Relaxed structures: F-43m BAs(110) on F-43m CdS(110)

3 cells of BAs(110) on 2 of CdS(110), with [1-1-2] along [001]; the film is strained by +0.1% and +0.1% in the plane and +0.1% along its normal. The learned potential PET-MAD placed the film on the substrate, for up to three pairs of terminations. DFT then relaxed up to 6 Å on each side of the interface, with the rest of the substrate held and the rest of the film rigid, and the same atoms of each slab alone.

The strained slab of F-43m BAs(110) alone (42 As and 42 B atoms), relaxed in r2SCAN+rVV10:
84
Lattice="0 5.862 0 -8.2902 0 0 0 0 35.84" pbc="T T F"
As -5.03 1.67 6.77
As -2.267 3.624 6.77
As -7.793 5.578 6.77
B -3.071 1.831 7.308
B -0.309 3.785 7.308
B -5.835 5.739 7.308
As -2.201 0.603 8.62
B -0.142 0.624 8.611
As -7.728 2.557 8.62
B -5.67 2.577 8.611
As -4.964 4.511 8.62
B -2.906 4.531 8.611
As -4.979 1.601 10.301
B -2.91 1.606 10.321
As -2.216 3.555 10.301
B -0.147 3.56 10.322
As -7.743 5.509 10.301
B -5.674 5.514 10.321
As -2.214 0.621 11.997
B -0.142 0.621 11.997
As -7.741 2.575 11.997
B -5.668 2.575 11.997
As -4.978 4.529 11.997
B -2.905 4.529 11.997
As -4.978 1.598 13.69
B -2.905 1.598 13.69
As -2.214 3.552 13.69
B -0.142 3.552 13.69
As -7.741 5.506 13.69
B -5.668 5.506 13.69
As -2.214 0.621 15.382
B -0.142 0.621 15.382
As -7.741 2.575 15.382
B -5.668 2.575 15.382
As -4.978 4.529 15.382
B -2.905 4.529 15.382
As -4.978 1.598 17.074
B -2.905 1.598 17.074
As -2.214 3.552 17.074
B -0.142 3.552 17.074
As -7.741 5.506 17.074
B -5.668 5.506 17.074
As -2.214 0.621 18.767
B -0.142 0.621 18.767
As -7.741 2.575 18.767
B -5.668 2.575 18.767
As -4.978 4.529 18.767
B -2.905 4.529 18.767
As -4.978 1.598 20.459
B -2.905 1.598 20.459
As -2.214 3.552 20.459
B -0.142 3.552 20.459
As -7.741 5.506 20.459
B -5.668 5.506 20.459
As -2.214 0.621 22.151
B -0.142 0.621 22.151
As -7.741 2.575 22.151
B -5.668 2.575 22.151
As -4.978 4.529 22.151
B -2.905 4.529 22.151
As -4.978 1.598 23.844
B -2.905 1.598 23.844
As -2.214 3.552 23.844
B -0.142 3.552 23.844
As -7.741 5.506 23.844
B -5.668 5.506 23.844
As -2.217 0.625 25.535
B -0.145 0.626 25.519
As -7.744 2.579 25.535
B -5.672 2.58 25.519
As -4.981 4.534 25.535
B -2.908 4.534 25.519
As -4.965 1.575 27.221
B -2.908 1.599 27.237
As -2.201 3.529 27.221
B -0.145 3.553 27.237
As -7.728 5.483 27.221
B -5.672 5.507 27.237
B -0.303 0.839 28.534
B -5.83 2.793 28.534
B -3.066 4.747 28.534
As -2.261 0.679 29.061
As -7.788 2.633 29.061
As -5.025 4.587 29.061
